Relaxed surfaces of Pt2I3Cl (P21)

Miller indices refer to the conventional cell with roughly a = 6.7 Å, b = 8.6 Å, c = 6.8 Å, beta = 102.8°. A slab's termination, or an adsorbate's site, needn't be the most stable one. Unless it was free, the lattice is the bulk crystal's, which may come from another functional.

A (100) slab (4 Cl, 12 I and 8 Pt atoms), relaxed in r2SCAN:
24
Lattice="6.9281 0 0 0 8.8177 0 0 0 26.5761" pbc="T T F"
I 0.754 6.134 7.097
I 4.199 7.371 7.241
Pt 5.59 5.516 8.485
Pt 2.052 7.686 8.685
I 6.924 3.623 9.686
Cl 3.818 4.803 9.865
Cl 3.161 0.393 10.118
I 0.027 8.075 10.25
Pt 4.926 3.273 11.308
Pt 1.387 1.103 11.506
I 2.775 2.962 12.763
I 6.218 1.701 12.891
I 6.093 6.11 13.686
I 2.607 7.371 13.813
Pt 3.995 5.512 15.071
Pt 0.457 7.682 15.268
I 5.356 3.666 16.327
Cl 2.221 4.802 16.458
Cl 1.564 0.394 16.711
I 5.386 8.032 16.89
Pt 3.331 3.277 17.891
Pt 6.72 1.107 18.091
I 1.183 2.962 19.335
I 4.628 1.725 19.48

A (100) slab with CO added as an adsorbate (1 C, 4 Cl, 12 I, 1 O and 8 Pt atoms), relaxed in r2SCAN with the first 16 atoms held:
26
Lattice="6.9281 0 0 0 8.8177 0 0 0 26.5761" pbc="T T F"
I 0.754 6.134 5.847
I 4.199 7.371 5.991
Pt 5.59 5.516 7.235
Pt 2.052 7.686 7.435
I 6.924 3.623 8.436
Cl 3.818 4.803 8.615
Cl 3.161 0.393 8.868
I 0.027 8.075 9
Pt 4.926 3.273 10.058
Pt 1.387 1.103 10.256
I 2.775 2.962 11.513
I 6.218 1.701 11.641
I 6.093 6.11 12.436
I 2.607 7.371 12.563
Pt 3.995 5.512 13.821
Pt 0.457 7.682 14.018
I 5.359 3.666 15.072
Cl 2.226 4.808 15.213
Cl 1.569 0.388 15.462
I 5.389 8.035 15.645
Pt 3.337 3.281 16.644
Pt 6.729 1.105 16.848
I 1.188 2.966 18.081
I 4.64 1.736 18.238
C 3.038 4.384 21.629
O 3.503 4.026 22.59

A (100) slab (4 Cl, 12 I and 8 Pt atoms), relaxed in HSE06+D4 with the first 16 atoms held:
24
Lattice="6.9281 0 0 0 8.8177 0 0 0 26.5761" pbc="T T F"
I 0.754 6.134 5.847
I 4.199 7.371 5.991
Pt 5.59 5.516 7.235
Pt 2.052 7.686 7.435
I 6.924 3.623 8.436
Cl 3.818 4.803 8.615
Cl 3.161 0.393 8.868
I 0.027 8.075 9
Pt 4.926 3.273 10.058
Pt 1.387 1.103 10.256
I 2.775 2.962 11.513
I 6.218 1.701 11.641
I 6.093 6.11 12.436
I 2.607 7.371 12.563
Pt 3.995 5.512 13.821
Pt 0.457 7.682 14.018
I 5.352 3.672 15.021
Cl 2.213 4.784 15.149
Cl 1.559 0.385 15.42
I 5.366 8.069 15.574
Pt 3.321 3.271 16.552
Pt 6.715 1.108 16.764
I 1.173 2.955 17.984
I 4.621 1.732 18.133

A (100) slab with CO added as an adsorbate (1 C, 4 Cl, 12 I, 1 O and 8 Pt atoms), relaxed in HSE06+D4 with the first 16 atoms held:
26
Lattice="6.9281 0 0 0 8.8177 0 0 0 26.5761" pbc="T T F"
I 0.754 6.134 5.847
I 4.199 7.371 5.991
Pt 5.59 5.516 7.235
Pt 2.052 7.686 7.435
I 6.924 3.623 8.436
Cl 3.818 4.803 8.615
Cl 3.161 0.393 8.868
I 0.027 8.075 9
Pt 4.926 3.273 10.058
Pt 1.387 1.103 10.256
I 2.775 2.962 11.513
I 6.218 1.701 11.641
I 6.093 6.11 12.436
I 2.607 7.371 12.563
Pt 3.995 5.512 13.821
Pt 0.457 7.682 14.018
I 5.353 3.672 15.019
Cl 2.212 4.78 15.146
Cl 1.56 0.381 15.423
I 5.366 8.071 15.576
Pt 3.323 3.271 16.551
Pt 6.719 1.11 16.765
I 1.179 2.95 17.99
I 4.629 1.744 18.139
C 3.222 4.114 21.222
O 3.455 4.05 22.317
